Crystal record: La3YNi4O10 (Pm)

La3YNi4O10 was built from La2Ni2O5 (P42/m; itself a constructed crystal) by replacing 25% of the La by Y in an ordered pattern.

How was it computed?
HSE06: hybrid DFT, gave the structure
r2SCAN: meta-GGA DFT, relaxed for itself
PET-MAD-S 1.6: machine-learned potential, relaxed for itself

Computing times, on virtual CPUs of a shared AMD EPYC server
Method | k-points | One run
HSE06 | 3×3×3 | 77 s on 2 CPUs
r2SCAN | 3×3×4 | 79 s on 1 CPU
PET-MAD-S 1.6 | n/a | under 1 s on 1 CPU
One run is the wall time to compute the 18-atom cell from scratch, at fixed geometry with those k-points, plus any analysis of its bands, orbitals and charges, which differs between methods. Semilocal runs correct the energies, forces and stresses of HSE06 for a coarse k-mesh, and a single run's time leaves them out.

The properties listed below are for a state with no moment on Ni. The HSE06 k-mesh is coarse, which can put its gap about 0.05 eV off.

Where are the atoms?
Monoclinic, Pm (No. 6), with a = 6.487 Å, b = 5.349 Å, c = 6.575 Å, β = 91.3°
O 2c (0.987, 0.246, 0.992), 2c (0.421, 0.240, 0.785), 2c (0.587, 0.242, 0.222), 2c (0.779, 0.252, 0.595), 2c (0.222, 0.256, 0.413)
Ni 1a (0.327, 0, 0.592), 1a (0.677, 0, 0.413), 1b (0.593, 1/2, 0.683), 1b (0.410, 1/2, 0.325)
Y 1a (0.736, 0, 0.874)
La 1a (0.272, 0, 0.107), 1b (0.888, 1/2, 0.262), 1b (0.106, 1/2, 0.730)

What is known of its stability?
At 0 K, PBEsol in a DFT program finds no imaginary vibration at the zone centre. Its HSE06 energy of mixing from La2Ni2O5 and Y2Ni2O5 in the P42/m structure is +7 meV/atom.

What does the calculation predict?
Property | HSE06 | r2SCAN | PET-MAD-S 1.6
Band gap (eV) | 3.33 | 1.03 | n/a
Formation energy (eV/atom) | −2.519 | −2.545 | n/a
Volume per atom (Å³) | 12.67 | 12.71 | 12.71
Bulk modulus (GPa) | 143 | 145 | 135
Harmonic-mean electron mass (m_e) | n/a | 2.153 | n/a
Shear modulus (GPa) | 60 | 61 | 54